Relaxed structures from a DFT study of Al(MeCp) adsorbed on Al/Sc-terminated Al3Sc(111)

They can include metastable forms and reference structures, such as a clean host or a free molecule. Learned potentials proposed many of the starting structures, and made any amorphous part.

A slab (Al49C6H7Sc16), relaxed in rev-vdW-DF2 with the first 32 atoms held:
78
Lattice="11.5808 0 0 -5.7904 10.0292 0 0 0 25" pbc="T T F"
Sc 0 0 6
Al 2.895 0 6
Sc 5.79 0 6
Al 8.686 0 6
Al -1.448 2.507 6
Al 1.448 2.507 6
Al 4.343 2.507 6
Al 7.238 2.507 6
Sc -2.895 5.015 6
Al 0 5.015 6
Sc 2.895 5.015 6
Al 5.79 5.015 6
Al -4.343 7.522 6
Al -1.448 7.522 6
Al 1.448 7.522 6
Al 4.343 7.522 6
Al 1.448 0.836 8.364
Al 4.343 0.836 8.364
Al 7.238 0.836 8.364
Al 10.133 0.836 8.364
Sc 0 3.343 8.364
Al 2.895 3.343 8.364
Sc 5.79 3.343 8.364
Al 8.686 3.343 8.364
Al -1.448 5.85 8.364
Al 1.448 5.85 8.364
Al 4.343 5.85 8.364
Al 7.238 5.85 8.364
Sc -2.895 8.358 8.364
Al 0 8.358 8.364
Sc 2.895 8.358 8.364
Al 5.79 8.358 8.364
Sc 2.891 1.673 10.728
Sc 8.683 1.671 10.711
Sc 0 6.688 10.711
Sc 5.785 6.688 10.711
Al -0.011 1.693 10.765
Al 5.794 1.69 10.763
Al -1.424 4.165 10.773
Al 1.425 4.178 10.763
Al 4.355 4.18 10.76
Al 7.204 4.163 10.778
Al -2.899 6.725 10.78
Al 2.891 6.719 10.781
Al -4.34 9.181 10.756
Al -1.458 9.181 10.758
Al 1.464 9.184 10.778
Al 4.313 9.182 10.783
Sc 0.014 0.008 13.086
Sc 5.773 0.01 13.099
Sc 2.894 5.004 13.083
Sc 8.683 5.015 13.06
Al -2.901 9.954 13.137
Al -1.447 2.524 13.242
Al 1.404 2.537 13.187
Al 4.387 2.544 13.166
Al 7.241 2.52 13.247
Al -0.015 5.005 13.241
Al 5.789 5.004 13.248
Al -4.337 7.523 13.249
Al 2.889 10.011 13.249
Al -1.453 7.509 13.252
Al 1.46 7.539 13.25
Al 4.332 7.53 13.262
Al 2.906 1.598 15.228
H -0.357 9.362 16.223
H 6.21 0.945 16.254
C 5.525 0.272 16.795
C 4.188 0.911 17.005
H -3.006 9.196 16.955
C 2.932 0.24 17.067
C 3.924 2.307 17.127
H 4.672 3.097 17.078
C 1.903 1.212 17.238
H 0.835 1.012 17.289
C 2.517 2.494 17.275
H 2.003 3.448 17.362
H 6.005 0.02 17.754

A slab (Al49C6H7Sc16), relaxed in rev-vdW-DF2 with the first 32 atoms held:
78
Lattice="11.5808 0 0 -5.7904 10.0292 0 0 0 25" pbc="T T F"
Sc 0 0 6
Al 2.895 0 6
Sc 5.79 0 6
Al 8.686 0 6
Al -1.448 2.507 6
Al 1.448 2.507 6
Al 4.343 2.507 6
Al 7.238 2.507 6
Sc -2.895 5.015 6
Al 0 5.015 6
Sc 2.895 5.015 6
Al 5.79 5.015 6
Al -4.343 7.522 6
Al -1.448 7.522 6
Al 1.448 7.522 6
Al 4.343 7.522 6
Al 1.448 0.836 8.364
Al 4.343 0.836 8.364
Al 7.238 0.836 8.364
Al 10.133 0.836 8.364
Sc 0 3.343 8.364
Al 2.895 3.343 8.364
Sc 5.79 3.343 8.364
Al 8.686 3.343 8.364
Al -1.448 5.85 8.364
Al 1.448 5.85 8.364
Al 4.343 5.85 8.364
Al 7.238 5.85 8.364
Sc -2.895 8.358 8.364
Al 0 8.358 8.364
Sc 2.895 8.358 8.364
Al 5.79 8.358 8.364
Sc 2.891 1.674 10.727
Sc 8.683 1.671 10.711
Sc -0.001 6.689 10.711
Sc 5.786 6.689 10.711
Al -0.012 1.692 10.763
Al 5.795 1.689 10.761
Al -1.424 4.165 10.774
Al 1.424 4.179 10.763
Al 4.355 4.181 10.758
Al 7.203 4.163 10.779
Al -2.899 6.724 10.779
Al 2.89 6.718 10.782
Al -4.338 9.182 10.759
Al -1.46 9.181 10.761
Al 1.464 9.184 10.779
Al 4.313 9.182 10.782
Sc 0.011 0.008 13.085
Sc 5.773 0.009 13.099
Sc 2.894 5 13.085
Sc 8.683 5.016 13.06
Al -1.449 2.525 13.241
Al 1.398 2.536 13.18
Al 4.396 2.545 13.153
Al -0.016 5.007 13.242
Al 5.79 5.006 13.249
Al -4.336 7.526 13.249
Al -1.456 7.511 13.249
Al 1.46 7.537 13.25
Al -2.902 9.966 13.153
Al 7.243 2.519 13.251
Al 4.331 7.529 13.262
Al 2.888 10.01 13.251
Al 2.918 1.662 15.226
H -0.546 9.258 16.243
H 6.168 0.762 16.272
C 5.42 0.157 16.812
C 4.149 0.92 17.012
H 4.834 3.052 17.024
H -3.202 9.343 17.017
C 2.835 0.37 17.097
C 4.016 2.337 17.101
C 1.903 1.439 17.249
H 0.822 1.342 17.311
C 2.635 2.658 17.251
H 2.214 3.658 17.316
H 0.08 9.897 17.775

A slab (Al49C6H7Sc16), relaxed in rev-vdW-DF2 with the first 32 atoms held:
78
Lattice="11.5808 0 0 -5.7904 10.0292 0 0 0 25" pbc="T T F"
Sc 0 0 6
Al 2.895 0 6
Sc 5.79 0 6
Al 8.686 0 6
Al -1.448 2.507 6
Al 1.448 2.507 6
Al 4.343 2.507 6
Al 7.238 2.507 6
Sc -2.895 5.015 6
Al 0 5.015 6
Sc 2.895 5.015 6
Al 5.79 5.015 6
Al -4.343 7.522 6
Al -1.448 7.522 6
Al 1.448 7.522 6
Al 4.343 7.522 6
Al 1.448 0.836 8.364
Al 4.343 0.836 8.364
Al 7.238 0.836 8.364
Al 10.133 0.836 8.364
Sc 0 3.343 8.364
Al 2.895 3.343 8.364
Sc 5.79 3.343 8.364
Al 8.686 3.343 8.364
Al -1.448 5.85 8.364
Al 1.448 5.85 8.364
Al 4.343 5.85 8.364
Al 7.238 5.85 8.364
Sc -2.895 8.358 8.364
Al 0 8.358 8.364
Sc 2.895 8.358 8.364
Al 5.79 8.358 8.364
Sc 2.891 1.673 10.728
Sc 8.683 1.671 10.711
Sc 0 6.688 10.711
Sc 5.785 6.687 10.711
Al -0.011 1.693 10.765
Al 5.794 1.69 10.764
Al -1.424 4.165 10.773
Al 1.425 4.178 10.763
Al 4.355 4.179 10.761
Al 7.204 4.162 10.778
Al -2.899 6.724 10.78
Al 2.891 6.719 10.781
Al -4.341 9.181 10.755
Al -1.457 9.18 10.756
Al 1.464 9.184 10.779
Al 4.313 9.182 10.783
Sc 0.015 0.008 13.086
Sc 5.772 0.008 13.1
Sc 2.894 5.003 13.083
Sc 8.683 5.013 13.06
Al -2.9 9.949 13.131
Al -1.447 2.523 13.242
Al 1.405 2.536 13.187
Al 4.385 2.542 13.17
Al 7.24 2.518 13.248
Al -0.015 5.004 13.241
Al 5.788 5.002 13.248
Al -4.337 7.521 13.249
Al 1.461 7.538 13.25
Al 2.889 10.01 13.25
Al -1.453 7.506 13.25
Al 4.332 7.529 13.262
Al 2.899 1.581 15.226
H 6.181 0.87 16.213
H -0.394 9.29 16.236
C 5.502 0.213 16.782
H -3.04 9.163 16.932
C 4.171 0.862 16.998
C 2.908 0.204 17.053
C 3.921 2.261 17.131
H 4.677 3.043 17.089
C 1.889 1.185 17.231
H 0.82 0.996 17.279
C 2.516 2.46 17.279
H 2.012 3.419 17.374
H 0.207 10.015 17.739

A slab (Al49C6H7Sc16), relaxed in rev-vdW-DF2 with the first 32 atoms held:
78
Lattice="11.5808 0 0 -5.7904 10.0292 0 0 0 25" pbc="T T F"
Sc 0 0 6
Al 2.895 0 6
Sc 5.79 0 6
Al 8.686 0 6
Al -1.448 2.507 6
Al 1.448 2.507 6
Al 4.343 2.507 6
Al 7.238 2.507 6
Sc -2.895 5.015 6
Al 0 5.015 6
Sc 2.895 5.015 6
Al 5.79 5.015 6
Al -4.343 7.522 6
Al -1.448 7.522 6
Al 1.448 7.522 6
Al 4.343 7.522 6
Al 1.448 0.836 8.364
Al 4.343 0.836 8.364
Al 7.238 0.836 8.364
Al 10.133 0.836 8.364
Sc 0 3.343 8.364
Al 2.895 3.343 8.364
Sc 5.79 3.343 8.364
Al 8.686 3.343 8.364
Al -1.448 5.85 8.364
Al 1.448 5.85 8.364
Al 4.343 5.85 8.364
Al 7.238 5.85 8.364
Sc -2.895 8.358 8.364
Al 0 8.358 8.364
Sc 2.895 8.358 8.364
Al 5.79 8.358 8.364
Sc 2.893 1.67 10.711
Sc 8.682 1.674 10.727
Sc -0.004 6.69 10.711
Sc 5.79 6.689 10.711
Al 0.006 1.686 10.757
Al 5.779 1.692 10.763
Al -1.436 4.183 10.755
Al 1.412 4.163 10.78
Al 4.367 4.165 10.773
Al 7.214 4.178 10.765
Al -2.9 6.717 10.783
Al 2.892 6.724 10.778
Al -4.327 9.184 10.779
Al -1.478 9.181 10.781
Al 1.454 9.182 10.761
Al 4.328 9.181 10.764
Sc 5.799 0.007 13.083
Sc 11.565 0.011 13.1
Al -1.382 2.551 13.132
Sc 2.894 5.018 13.06
Sc 8.686 4.997 13.087
Al 4.343 2.525 13.241
Al 7.189 2.531 13.185
Al 0.003 5.01 13.249
Al 5.776 5.007 13.242
Al -4.33 7.536 13.25
Al 1.457 7.53 13.248
Al 4.334 7.514 13.248
Al -2.903 10.01 13.25
Al 2.886 9.976 13.171
Al 1.457 2.52 13.25
Al -1.46 7.527 13.262
Al 8.757 1.717 15.226
H 0.414 0.709 16.188
H 5.221 9.245 16.27
C 11.247 0.161 16.786
H -0.781 3.082 16.927
C 10.017 0.986 17
C 8.682 0.501 17.135
C 9.953 2.409 17.051
H 2.595 9.484 17.097
C 8.594 2.799 17.228
C 7.805 1.617 17.28
H 8.221 3.819 17.273
H 6.723 1.573 17.376
H -5.643 9.93 17.742

A slab (Al49C6H7Sc16), relaxed in rev-vdW-DF2 with the first 32 atoms held:
78
Lattice="11.5808 0 0 -5.7904 10.0292 0 0 0 25" pbc="T T F"
Sc 0 0 6
Al 2.895 0 6
Sc 5.79 0 6
Al 8.686 0 6
Al -1.448 2.507 6
Al 1.448 2.507 6
Al 4.343 2.507 6
Al 7.238 2.507 6
Sc -2.895 5.015 6
Al 0 5.015 6
Sc 2.895 5.015 6
Al 5.79 5.015 6
Al -4.343 7.522 6
Al -1.448 7.522 6
Al 1.448 7.522 6
Al 4.343 7.522 6
Al 1.448 0.836 8.364
Al 4.343 0.836 8.364
Al 7.238 0.836 8.364
Al 10.133 0.836 8.364
Sc 0 3.343 8.364
Al 2.895 3.343 8.364
Sc 5.79 3.343 8.364
Al 8.686 3.343 8.364
Al -1.448 5.85 8.364
Al 1.448 5.85 8.364
Al 4.343 5.85 8.364
Al 7.238 5.85 8.364
Sc -2.895 8.358 8.364
Al 0 8.358 8.364
Sc 2.895 8.358 8.364
Al 5.79 8.358 8.364
Al 0.003 1.684 10.747
Sc 2.89 1.674 10.731
Sc 8.672 1.672 10.722
Al 1.443 4.169 10.74
Sc -0.007 6.699 10.715
Sc 5.784 6.689 10.718
Al 5.783 1.704 10.771
Al -1.409 4.154 10.781
Al 4.372 4.165 10.765
Al 7.216 4.172 10.772
Al -2.901 6.709 10.771
Al 2.894 6.72 10.765
Al -4.316 9.175 10.763
Al -1.48 9.184 10.771
Al 1.469 9.181 10.772
Al 4.311 9.178 10.766
Sc 5.797 10.014 13.049
Sc 5.783 0.004 13.06
Sc -2.863 4.994 13.064
Sc 2.91 5.015 13.052
Al 0.084 5.106 13.12
Al 10.09 2.393 13.165
Al 1.405 2.528 13.223
Al 7.189 2.514 13.238
Al -1.477 7.559 13.237
Al 1.48 7.552 13.246
Al 4.35 2.522 13.263
Al 5.796 4.991 13.252
Al -4.319 7.526 13.251
Al 4.338 7.523 13.259
Al -2.903 10.012 13.26
Al 2.889 9.985 13.255
Al -1.138 4.074 15.243
H 2.262 4.202 16.225
H 1.744 5.901 16.404
H 0.431 2.212 16.845
C 1.683 4.899 16.853
C -0.198 3.089 16.986
C 0.263 4.447 16.989
H 9.33 2.209 17.204
C -1.609 3.087 17.196
C -0.882 5.273 17.175
H -0.88 6.361 17.165
C -2.034 4.441 17.3
H 8.52 4.782 17.41
H 2.172 4.939 17.839
